Relaxed surfaces of SrPrAl3O7 (Cmm2)

Miller indices refer to the conventional cell with roughly a = 11.2 Å, b = 11.2 Å, c = 5.3 Å. A slab's termination, or an adsorbate's site, needn't be the most stable one. Unless it was free, the lattice is the bulk crystal's, which may come from another functional.

A (111) slab (18 Al, 42 O, 6 Pr and 6 Sr atoms), relaxed in r2SCAN with the first 30 atoms held:
72
Lattice="7.8707 0 0 -0.0272 9.4362 0 0 0 28.8163" pbc="T T F"
Al 1.111 4.264 11.912
O 6.546 1.812 12.122
O 2.639 5.056 12.353
O 3.922 1.283 12.483
Al 5.039 2.64 12.502
Sr 1.232 7.617 12.635
O 1.297 0.744 12.828
Al 7.857 1.819 13.293
O 0.699 3.432 13.427
O 6.656 8.118 13.537
Al 2.805 0.77 13.739
O 3.263 8.523 13.924
O 4.96 3.531 13.993
Sr 6.584 5.509 14.029
Pr 2.639 4.29 14.712
O 7.145 1.311 14.83
O 1.161 6.143 14.843
Al 6.706 9.027 15.003
O 2.884 1.793 15.142
O 4.553 6.34 15.368
Al 3.908 7.973 15.464
O 5.177 9.123 15.904
Pr 5.204 2.158 16.122
O 7.844 8.437 16.166
Al 1.111 7.136 16.254
O 6.546 4.683 16.463
O 2.639 7.927 16.695
O 3.922 4.154 16.824
Al 5.039 5.511 16.844
Sr 1.26 1.052 16.976
O 6.712 9.102 7.685
O 3.907 7.962 8.201
Sr 1.13 4.89 8.511
Al 5.316 8.787 8.61
O 1.156 7.27 8.722
Al 0.011 8.568 8.857
O 6.824 4.812 9.278
Al 2.802 7.347 9.356
O 0.698 0.573 9.555
Sr 6.735 2.349 9.72
O 3.088 5.632 9.659
O 4.925 0.614 9.781
O 6.561 7.771 9.963
Pr 2.629 1.297 10.405
O 1.261 3.26 10.512
Al 6.624 6.005 10.492
O 2.884 8.27 10.896
O 4.536 3.425 11.027
Al 3.882 5.05 11.081
O 5.196 6.131 11.58
O -0.01 5.639 11.759
Pr 5.089 8.613 11.758
O 1.269 3.627 17.237
Al 7.841 4.72 17.647
O 0.706 6.329 17.793
O 6.74 1.518 17.918
Al 2.771 3.667 18.117
Sr 6.527 8.479 18.33
O 3.13 1.969 18.412
O 5.095 6.341 18.392
Pr 2.78 7.367 18.931
O 7.05 4.153 19.156
Al 6.803 2.388 19.416
O 3.015 4.836 19.431
O 1.067 8.913 19.38
O 4.389 9.008 19.418
Al 3.956 1.223 19.82
O 5.166 2.525 20.123
Pr 5.113 4.809 20.187
Al 1.295 0.799 20.468
O 7.824 1.78 20.646
O 2.807 1.117 21.129

A (110) slab (24 Al, 56 O, 8 Pr and 8 Sr atoms), relaxed in r2SCAN:
96
Lattice="7.8707 0 0 0 10.4104 0 0 0 31.3013" pbc="T T F"
O 5.464 1.641 8.287
O 0.774 2.493 8.323
Al 4.78 3.185 8.445
O 5.259 6.714 8.672
Al 7.065 2.335 8.896
O 6.243 3.965 8.971
O 6.865 9.366 9.019
O 3.333 3.737 9.097
Sr 1.079 4.98 9.128
Al 6.519 7.73 9.073
Sr 1.284 0.077 9.15
O 3.325 9.154 9.176
Pr 5.077 0.04 10.25
O 7.429 6.817 10.289
O 7.14 1.568 10.479
Al 2.869 8.116 10.487
Al 2.731 2.882 10.585
Pr 5.121 5.468 10.574
O 2.827 6.351 10.634
O 2.886 1.182 10.68
O 1.235 3.648 11.121
O 1.395 8.883 11.17
O 3.878 3.627 11.695
Al 0.109 7.825 11.688
O 3.995 8.767 11.702
Al 7.819 2.584 11.752
O 6.606 8.701 12.337
O 6.52 3.583 12.375
O 4.928 1.082 12.721
Al 4.991 2.815 12.804
O 4.953 6.308 12.822
Al 5.073 8.043 12.862
Pr 2.662 0.036 12.97
O 0.708 1.605 13
Pr 2.612 5.277 13.044
O 0.72 6.795 12.988
O 4.506 3.593 14.317
Sr 6.604 10.393 14.326
Sr 6.568 5.139 14.424
O 4.569 8.822 14.354
Al 1.121 2.402 14.532
O 1.158 4.129 14.492
Al 1.105 7.62 14.518
O 1.165 9.342 14.471
O 2.638 6.834 14.948
O 2.637 1.589 14.953
Al 3.895 2.617 15.646
O 7.845 6.959 15.649
O 7.842 1.754 15.653
Al 3.922 7.822 15.656
O 5.18 6.794 16.348
O 5.178 1.628 16.353
Al 6.712 2.414 16.783
O 6.652 4.136 16.83
Al 6.695 7.607 16.769
O 6.658 9.334 16.81
O 3.247 3.617 16.947
Sr 1.248 10.345 16.877
Sr 1.212 5.188 16.975
O 3.311 8.798 16.985
Pr 5.204 0.072 18.258
O 7.097 1.59 18.313
Pr 5.154 5.241 18.331
O 7.109 6.81 18.301
Al 2.744 2.838 18.439
O 2.863 1.103 18.479
Al 2.825 8.021 18.498
O 2.889 6.287 18.58
O 1.296 8.788 18.926
O 1.21 3.496 18.965
Al 7.868 7.789 19.549
Al 7.707 2.62 19.613
O 3.821 3.562 19.6
O 3.939 8.832 19.606
O 6.421 3.678 20.131
O 6.581 8.854 20.18
O 4.931 6.387 20.621
Pr 2.696 0.263 20.727
O 4.989 1.146 20.667
Al 5.085 8.087 20.716
Al 4.948 2.91 20.814
O 0.677 6.773 20.823
O 0.387 1.611 21.012
Pr 2.739 5.245 21.052
O 4.492 3.949 22.125
Al 1.297 2.525 22.228
Sr 6.532 5.283 22.151
O 4.483 8.942 22.204
Sr 6.737 10.185 22.174
O 0.951 4.161 22.282
O 1.573 9.17 22.33
Al 0.752 7.54 22.405
O 2.557 1.509 22.629
Al 3.036 8.39 22.857
O 2.352 6.847 23.015
O 7.043 7.698 22.978

A (221) slab (24 Al, 56 O, 8 Pr and 8 Sr atoms), relaxed in r2SCAN with the first 39 atoms held:
96
Lattice="7.8707 0 0 -0.0272 13.0508 0 0 0 28.5952" pbc="T T F"
Al 6.733 2.877 11.999
Pr 5.204 5.67 12.201
O 3.922 7.786 12.199
Sr 6.584 12.286 12.251
O 0.699 10.127 12.374
O 1.297 7.393 12.704
O 1.188 0.104 12.808
Al 3.935 2.036 12.785
O 5.205 3.267 12.817
Al -0.014 8.561 12.785
O 4.96 10.408 12.875
O 4.58 0.464 13.237
O 0 2.708 13.293
Pr 2.639 11.364 13.301
Sr 1.26 4.911 13.374
Al 2.805 7.721 13.554
Al 1.138 1.509 13.808
O 2.666 2.403 13.96
O 6.683 5.684 14.058
O 3.291 6.195 14.288
O 7.145 8.593 14.403
O 2.884 9.152 14.537
O 6.546 12.317 14.821
Al 5.066 0.174 14.905
Al 6.733 7.029 15.138
Pr 5.204 9.822 15.34
O 3.922 11.939 15.338
Sr 6.611 3.387 15.39
O 0.726 1.229 15.513
O 1.297 11.545 15.843
O 1.188 4.256 15.947
Al 3.935 6.188 15.924
Al -0.014 12.713 15.924
O 4.987 1.51 16.015
O 5.205 7.419 15.956
Pr 2.666 2.465 16.44
O 4.58 4.616 16.376
O 0 6.86 16.432
Sr 1.26 9.063 16.513
O 6.507 10.248 7.984
O 7.208 0.346 8.252
O 6.598 3.98 8.521
Al 6.716 11.752 8.707
Al 5.151 4.807 8.894
O 3.958 3.597 8.978
Sr 6.83 8.207 9.039
Pr 5.569 1.588 9.067
O 0.673 6.073 9.349
O 4.876 6.346 9.535
O 5.047 12.282 9.46
Al 0.054 4.482 9.616
O 1.22 3.197 9.814
O 1.239 8.964 9.793
Al 4.043 10.99 9.907
O 4.557 9.397 10.142
Sr 1.158 0.734 10.197
Pr 2.497 7.115 10.195
O 7.721 11.591 10.19
Al 2.841 3.505 10.357
Al 1.049 10.428 10.643
O 2.57 11.401 10.701
O 6.714 1.476 10.995
O 3.354 1.982 11.107
O 6.984 4.425 11.169
O 2.978 4.927 11.395
O 6.557 8.138 11.683
Al 5.06 9.036 11.779
Al 2.807 11.839 16.696
Al 1.149 5.691 16.945
O 2.66 6.582 17.08
O 6.721 9.9 17.209
O 3.233 10.32 17.458
O 2.908 0.255 17.639
O 7.177 12.801 17.577
Al 5.035 4.327 18.057
O 6.502 3.285 18.187
Al 6.75 11.245 18.328
O 3.813 3.116 18.389
Pr 5.058 0.929 18.514
O 0.702 5.326 18.606
Sr 6.512 7.657 18.567
Al 0.167 3.73 18.822
O 5.087 5.792 18.904
O 5.156 11.589 18.989
Al 3.995 10.234 19.103
O 1.255 2.512 19.289
O 1.106 8.322 19.28
Pr 2.999 6.621 19.541
O 4.445 8.6 19.455
O 0.031 11.059 19.635
Sr 1.703 0.051 19.777
Al 1.263 9.908 19.823
Al 2.917 3.007 19.951
O 2.68 10.779 20.172
O 3.614 1.432 20.335
O 2.84 4.588 20.591

A (131) slab (24 Al, 56 O, 8 Pr and 8 Sr atoms), relaxed in r2SCAN with the first 38 atoms held:
96
Lattice="9.4362 0 0 -3.7162 11.7306 0 0 0 27.2313" pbc="T T F"
Pr -1.551 8.792 11.482
O -2.16 11.084 11.569
Al 0.567 2.927 11.676
Al 6.505 5.411 11.659
Al 4.268 7.444 11.986
Sr 4.667 11.395 11.959
O 4.184 0.627 12.091
Sr 3.92 3.55 12.065
Al 1.803 9.221 12.082
O 6.483 3.723 12.162
Pr 0.589 6.027 12.428
Al 2.466 0.474 12.516
O 1.873 2.1 12.457
O -1.909 6.505 12.541
O 0.45 8.453 12.899
O -0.263 3.769 13.002
O 2.694 10.273 13.141
Al 7.562 3.188 13.442
O 7.558 1.44 13.625
O 2.446 5.134 13.606
O 4.226 7.501 13.753
O 2.566 0.114 14.253
O -1.745 9.091 14.34
Pr 5.037 0.28 14.395
O 5.505 11.022 14.36
O 4.428 2.573 14.482
Al 3.439 6.146 14.589
Al -0.06 8.631 14.572
Sr 1.819 2.884 14.872
Al -2.297 10.663 14.899
Al 8.391 0.71 14.995
O 7.055 3.846 15.004
Sr 6.791 6.769 14.978
O -0.082 6.943 15.075
Pr 3.46 9.246 15.341
Al 5.337 3.693 15.429
O 4.744 5.319 15.37
O 0.963 9.724 15.454
O 7.938 1.122 8.17
O 2.278 10.332 8.18
O 1.853 2.879 8.535
O -0.329 5.156 8.46
O 2.526 5.629 8.62
O 4.235 7.846 8.825
Al 3.488 11.342 8.758
Pr 4.691 5.72 8.86
Sr 0.808 0.599 9.028
Al 3.404 2.314 8.967
Al 1.237 4.542 8.997
Sr 1.84 8.198 8.966
O -2.41 7.901 9.277
O 3.479 0.673 9.377
Al -1.26 6.369 9.356
O 5.017 10.506 9.378
O 4.707 3.291 9.453
Pr 7.159 2.643 9.619
Al 5.432 8.802 9.562
O 6.948 5.222 9.956
O 6.39 0.438 10.259
O -0.109 7.118 10.422
Al 0.981 11.657 10.47
O -0.432 1.863 10.784
O 1.228 4.301 10.798
O 0.846 9.937 10.788
O 4.792 5.848 11.439
O 5.406 8.647 11.369
O 2.632 7.791 11.497
O 6.974 0.03 15.887
O 2.63 7.044 15.887
O -0.15 1.781 16.008
Al 1.067 6.397 16.351
O 1.242 4.671 16.678
O -2.185 10.702 16.685
O 5.16 8.59 16.913
O 5.508 3.184 17.098
O 2.473 2.089 17.185
Pr 7.954 3.454 17.296
Al 6.513 0.196 17.633
O 7.254 5.773 17.656
Al -2.956 9.472 17.666
Al 4.139 2.325 17.82
O 0.509 7.171 17.824
Sr 0.401 9.868 17.82
O 4.809 0.654 17.88
Al 1.855 3.624 17.991
O 2.829 10.162 17.96
Pr 0.488 0.83 18.116
Sr 4.579 5.933 18.059
Al -1.145 7.013 18.141
O 7.663 1.306 18.277
O -1.688 8.587 18.43
Al 4.15 9.187 18.601
O 0.394 3.075 18.744
O 3.454 3.786 18.71
O 5.503 10.347 18.833
O 3.944 7.706 19.337

A (021) slab (18 Al, 42 O, 6 Pr and 6 Sr atoms), relaxed in r2SCAN with the first 26 atoms held:
72
Lattice="9.4362 0 0 -2.8487 8.9959 0 0 0 26.8571" pbc="T T F"
O 7.564 1.371 11.48
Sr 5.516 2.87 11.579
O 2.953 3.003 11.726
O 4.616 5.274 11.726
Al 2.932 4.763 11.797
O 1.878 0.369 12.371
O 6.803 7.094 12.371
O 0.263 2.775 12.536
O 4.022 7.907 12.536
Pr -0.589 5.097 12.724
Pr 1.551 8.019 12.724
Al 1.875 2.082 12.765
Al 5.168 6.58 12.765
O 1.909 5.512 12.986
Al -1.803 8.23 13.431
O 5.009 1.163 13.549
O 6.99 3.87 13.549
Sr 7.618 1.332 14.018
O -0.45 7.239 13.955
O 2.381 2.199 14.455
O 5.21 6.062 14.455
Al 4.099 1.917 14.808
Al 5.997 4.509 14.808
O -2.694 8.883 14.774
O 4.692 3.474 15.279
Sr 2.645 4.973 15.377
O 5.726 1.009 7.947
O 7.355 3.233 7.947
Al 5.737 2.709 8.004
Sr 8.195 0.909 8.085
O 4.453 3.649 8.553
O 0.293 4.803 8.606
O 2.097 7.266 8.606
O 3.017 0.657 8.929
O 6.872 5.921 8.929
Al -1.419 4.586 8.972
Al 1.787 8.964 8.972
Pr 2.26 2.786 9.285
Pr 4.614 6 9.285
Al 1.155 6.064 9.488
O 0.283 1.717 9.712
O 5.036 8.208 9.712
O 2.508 5.074 10.118
Sr -1.652 8.119 10.232
O 5.263 0.202 10.624
O 7.983 3.918 10.624
O 0.252 6.726 10.839
Al -0.613 2.43 11.049
Al 4.086 8.847 11.049
O 0.087 5.08 15.391
O 1.77 7.38 15.391
Al 0.074 6.856 15.618
O 6.875 0.097 16.089
O 8.57 2.413 16.089
O 4.025 0.967 16.274
O 6.881 4.867 16.274
Al -0.961 4.13 16.543
Al 2.36 8.665 16.543
Pr 1.469 1.066 16.564
Pr 6.015 7.274 16.564
O -1.027 7.662 16.649
Al 7.71 1.264 17.23
O 2.228 3.174 17.494
O 4.234 5.914 17.494
O 9.07 0.268 17.744
Sr 4.797 3.397 17.858
O -0.323 4.397 18.131
O 2.298 7.976 18.131
O 6.578 2.093 18.161
Al 1.289 4.184 18.515
Al 2.988 6.504 18.515
O 2.238 5.271 19.419

A (331) slab (30 Al, 70 O, 10 Pr and 10 Sr atoms), relaxed in r2SCAN with the first 58 atoms held:
120
Lattice="7.8707 0 0 -0.0272 17.487 0 0 0 29.4649" pbc="T T F"
O 6.546 12.759 12.026
O 1.188 0.382 12.237
O 0 3.031 12.247
O 7.145 9.021 12.283
O 2.884 9.594 12.314
O 0.699 14.814 12.354
O 6.683 6.096 12.466
O 4.58 0.814 12.595
O 3.291 6.64 12.6
O 3.922 12.479 12.602
O 4.96 15.18 12.797
Al 1.138 1.945 12.969
O 2.666 2.851 12.958
Pr 5.204 10.397 12.984
Al -0.014 13.347 13.039
Pr 2.639 16.196 13.044
O 1.297 12.183 13.169
Al 6.733 7.614 13.286
Al 2.805 12.658 13.947
O 5.205 8.144 14.021
Sr 6.611 4.076 14.188
Al 3.935 6.927 14.21
Al 5.066 0.828 14.288
Sr 1.26 9.862 14.274
O 6.546 17.407 14.368
O 1.188 5.031 14.58
O 0 7.68 14.589
O 7.145 13.669 14.625
O 0.726 1.975 14.697
O 2.884 14.243 14.657
O 6.683 10.744 14.808
O 4.58 5.462 14.937
O 3.291 11.289 14.943
O 3.922 17.128 14.944
O 4.987 2.341 15.139
Al 1.138 6.593 15.311
O 2.666 7.499 15.301
Pr 5.204 15.046 15.327
Al 0.014 0.508 15.382
Pr 2.666 3.357 15.386
O 1.297 16.831 15.512
Al 6.733 12.262 15.629
Al 2.805 17.306 16.29
O 5.205 12.793 16.364
Sr 6.611 8.724 16.531
Al 5.066 5.476 16.63
Al 3.935 11.576 16.553
Sr 1.26 14.51 16.617
O 6.573 4.568 16.711
O 1.188 9.679 16.923
O 0 12.328 16.932
O 7.172 0.83 16.968
O 2.911 1.404 16.999
O 0.726 6.623 17.04
O 6.683 15.393 17.151
O 3.949 4.289 17.287
O 4.58 10.111 17.28
O 3.291 15.937 17.286
O 6.699 13.763 7.941
Al 6.51 15.234 8.662
O 5.024 16.086 8.881
Sr 6.938 12.06 9.508
Sr 1.374 0.725 9.723
O 6.619 8.097 9.691
Al 3.921 15.172 9.752
O 7.696 15.813 9.794
Al 5.161 8.915 9.917
O 7.182 4.481 10.033
O 0.721 10.257 10.102
O 1.252 13.202 10.059
O 7.01 1.388 10.184
O 3.951 7.777 10.22
O 2.974 2.176 10.313
O 4.926 10.54 10.346
O 4.509 13.669 10.285
O 2.518 15.794 10.498
Al 1.015 14.805 10.592
Pr 5.447 5.673 10.662
Al 0.08 8.744 10.676
Pr 2.539 11.462 10.745
Al 6.803 2.951 10.832
O 1.238 7.507 11.022
O 5.221 3.458 11.604
Al 2.807 7.975 11.563
Al 3.877 2.287 11.749
Sr 1.204 5.116 11.775
Sr 6.609 17.096 11.755
Al 5.049 13.651 11.954
O 4.994 7.03 17.428
Al 1.155 11.232 17.639
Pr 5.114 2.226 17.653
Pr 2.658 7.913 17.682
O 2.683 12.178 17.671
Al -0.003 5.136 17.805
Al 6.722 16.949 17.983
O 1.33 4.005 18.076
O 5.17 17.465 18.605
Al 2.938 4.417 18.748
Sr 6.55 13.478 18.818
Al 4.014 16.192 18.911
Sr 1.628 1.666 19.026
Al 4.77 10.045 19.045
O 6.983 5.43 19.278
O 3.18 6.062 19.306
O 6.157 8.91 19.28
O 0.725 11.111 19.344
O -0.021 17.1 19.325
O 1.006 14.37 19.442
O 3.58 2.959 19.459
O 4.57 14.651 19.539
O 3.205 9.408 19.615
Al 1.2 16.029 19.717
Pr 5.374 6.726 19.77
O 5.751 11.314 19.81
Pr 2.919 13.095 19.893
O 2.681 16.803 19.914
Al 7.182 10.183 20.057
Al 1.889 10.203 20.618
O 0.421 9.432 21.16
O 2.694 11.515 21.362

A (311) slab (24 Al, 56 O, 8 Pr and 8 Sr atoms), relaxed in r2SCAN with the first 39 atoms held:
96
Lattice="9.4362 0 0 3.6709 11.7084 0 0 0 27.1337" pbc="T T F"
O 7.857 6.223 11.559
Al 8.652 0.477 11.742
O 11.813 10.503 11.729
Sr 10.466 6.641 11.831
O 6.848 8.968 12.053
O 0.9 0.291 12.223
Al 2.281 3.466 12.186
Pr 4.377 9.126 12.205
Pr 5.131 1.303 12.28
Al 4.723 5.249 12.274
Al 6.948 7.275 12.582
Al 10.459 9.766 12.574
O 7.629 1.462 12.744
Sr 8.365 3.913 12.768
O 5.229 6.867 12.775
O 5.802 4.026 12.932
O 3.112 4.867 12.895
O 11.291 8.474 13.434
O 9.568 10.923 13.517
O 1.494 2.766 13.617
Al 1.452 1.002 13.733
O 3.087 0.501 14.143
O 9.839 5.602 14.194
O 7.541 7.376 14.205
O 4.986 9.438 14.478
O 5.27 2.009 14.647
Al 5.78 3.691 14.661
Sr 7.595 9.856 14.75
O 0.305 0.474 14.972
Pr 7.271 0.632 15.124
O 7.465 3.505 15.141
Al 8.846 6.68 15.105
Pr 2.26 4.517 15.198
Al 11.288 8.463 15.192
Al 3.917 1.271 15.492
Al 4.077 10.489 15.5
O 4.757 4.676 15.663
Sr 5.494 7.128 15.687
O 11.794 10.082 15.694
O 10.851 8.244 8.043
O 3.772 1.017 8.291
Al 10.87 6.6 8.353
O 6.777 0.206 8.543
O 2.885 5.718 8.517
O 5.315 7.204 8.63
O 1.413 2.869 8.708
Sr 3.701 3.313 8.948
O 9.549 5.665 8.955
Al 5.785 8.809 8.988
Al 5.123 0.504 9.154
O 8.002 3.499 9.342
Pr 11.59 9.911 9.335
Al 7.429 1.771 9.384
O 7.434 8.647 9.367
Al 9.782 3.901 9.498
Pr 7.201 5.846 9.475
O 4.655 9.97 9.483
Al 3.971 6.547 9.596
Sr 1.849 0.736 9.766
O 8.766 0.916 10.077
O 5.814 1.95 10.064
O 4.895 5.303 10.474
O 8.226 11.219 10.546
O 3.122 7.712 10.578
Al 8.04 9.492 10.802
O 10.345 4.139 11.192
O 9.666 8.965 11.198
O 3.261 2.377 11.29
O 3.01 7.267 15.712
O 9.653 8.121 15.724
O 4.773 0.022 16.392
O 3.014 2.463 16.359
O 8.01 6.001 16.478
Al 7.987 4.264 16.704
O 6.926 8.823 17.032
O 9.56 3.657 17.161
O 4.54 10.515 17.208
O 2.176 5.356 17.35
O 7.886 0.964 17.483
Al 2.952 6.927 17.479
Sr 1.262 1.569 17.796
Al 6.093 10.078 17.766
O 6.741 3.695 17.856
O 4.519 6.424 18.009
Pr 4.198 4.106 18.078
Pr 9.03 7.781 18.131
Al 6.768 2.034 18.177
O 11.354 8.092 18.189
Al 8.414 11.593 18.218
Sr 11.654 10.331 18.383
Al 10.425 4.597 18.458
O 6.695 11.418 18.605
O 9.332 10.197 18.666
O 5.281 1.495 18.762
O 2.136 3.424 19.093
O 9.431 5.815 19.13

A (100) slab (24 Al, 56 O, 8 Pr and 8 Sr atoms), relaxed in r2SCAN:
96
Lattice="10.4104 0 0 0 11.1116 0 0 0 26.71" pbc="T T F"
O 6.638 5.556 7.635
O 8.904 0 7.692
O 9.186 4 7.865
O 9.186 7.112 7.865
Al 7.545 4.142 8.058
Al 7.545 6.97 8.058
Sr 10.33 1.933 8.159
Sr 10.33 9.179 8.159
Al 8.031 0 9.178
O 6.659 3.45 9.342
O 1.431 3.545 9.251
O 1.431 7.566 9.251
O 6.659 7.662 9.342
O 1.02 0 9.389
Pr 0.119 5.556 9.483
O 6.383 0 9.61
Al 2.67 0 9.688
Pr 5.224 5.556 9.831
O 3.478 1.425 10.116
O 8.774 1.41 10.105
O 3.478 9.686 10.116
O 8.774 9.702 10.105
Al 2.491 2.895 10.466
Al 2.491 8.216 10.466
Al 7.736 2.761 10.604
Al 7.736 8.351 10.604
O 3.604 4.197 10.951
O 8.779 4.155 10.975
O 3.604 6.914 10.951
O 8.779 6.957 10.975
Pr 5.239 0 11.455
Pr 10.172 0 11.607
O 1.05 5.556 11.708
Al 2.769 5.556 11.757
O 6.308 5.556 11.753
Al 8.055 5.556 11.754
O 1.596 2.341 11.9
O 1.596 8.771 11.9
O 6.776 2.267 11.987
O 6.776 8.845 11.987
O 1.578 0 13.266
O 9.282 1.471 13.32
Al 2.347 1.585 13.29
Sr 0.009 3.748 13.267
O 3.463 5.556 13.341
Sr 0.009 7.363 13.267
Al 2.347 9.527 13.29
O 9.282 9.641 13.32
O 6.784 0 13.444
O 4.077 1.471 13.39
Al 7.553 1.585 13.42
Sr 5.214 3.748 13.443
O 8.668 5.556 13.369
Sr 5.214 7.363 13.443
Al 7.553 9.527 13.42
O 4.077 9.641 13.39
O 1.57 2.267 14.723
O 1.57 8.845 14.723
O 6.801 2.341 14.81
O 6.801 8.771 14.81
O 1.102 5.556 14.957
Al 2.85 5.556 14.956
O 6.255 5.556 15.002
Al 7.974 5.556 14.953
Pr 4.966 0 15.103
Pr 0.033 0 15.256
O 3.574 4.155 15.735
O 3.574 6.957 15.735
O 8.809 4.197 15.759
O 8.809 6.914 15.759
Al 2.531 2.761 16.106
Al 2.531 8.351 16.106
Al 7.696 2.895 16.244
Al 7.696 8.216 16.244
O 3.569 1.41 16.605
O 8.683 1.425 16.594
O 3.569 9.702 16.605
O 8.683 9.686 16.594
Pr 0.019 5.556 16.879
Al 7.875 0 17.022
O 1.178 0 17.1
Pr 5.324 5.556 17.227
O 6.225 0 17.321
O 1.454 3.45 17.368
O 1.454 7.662 17.368
Al 2.826 0 17.532
O 6.636 3.545 17.459
O 6.636 7.566 17.459
Sr 5.125 1.933 18.551
Sr 5.125 9.179 18.551
Al 2.34 4.142 18.652
Al 2.34 6.97 18.652
O 3.981 4 18.845
O 3.981 7.112 18.845
O 3.699 0 19.018
O 1.433 5.556 19.075
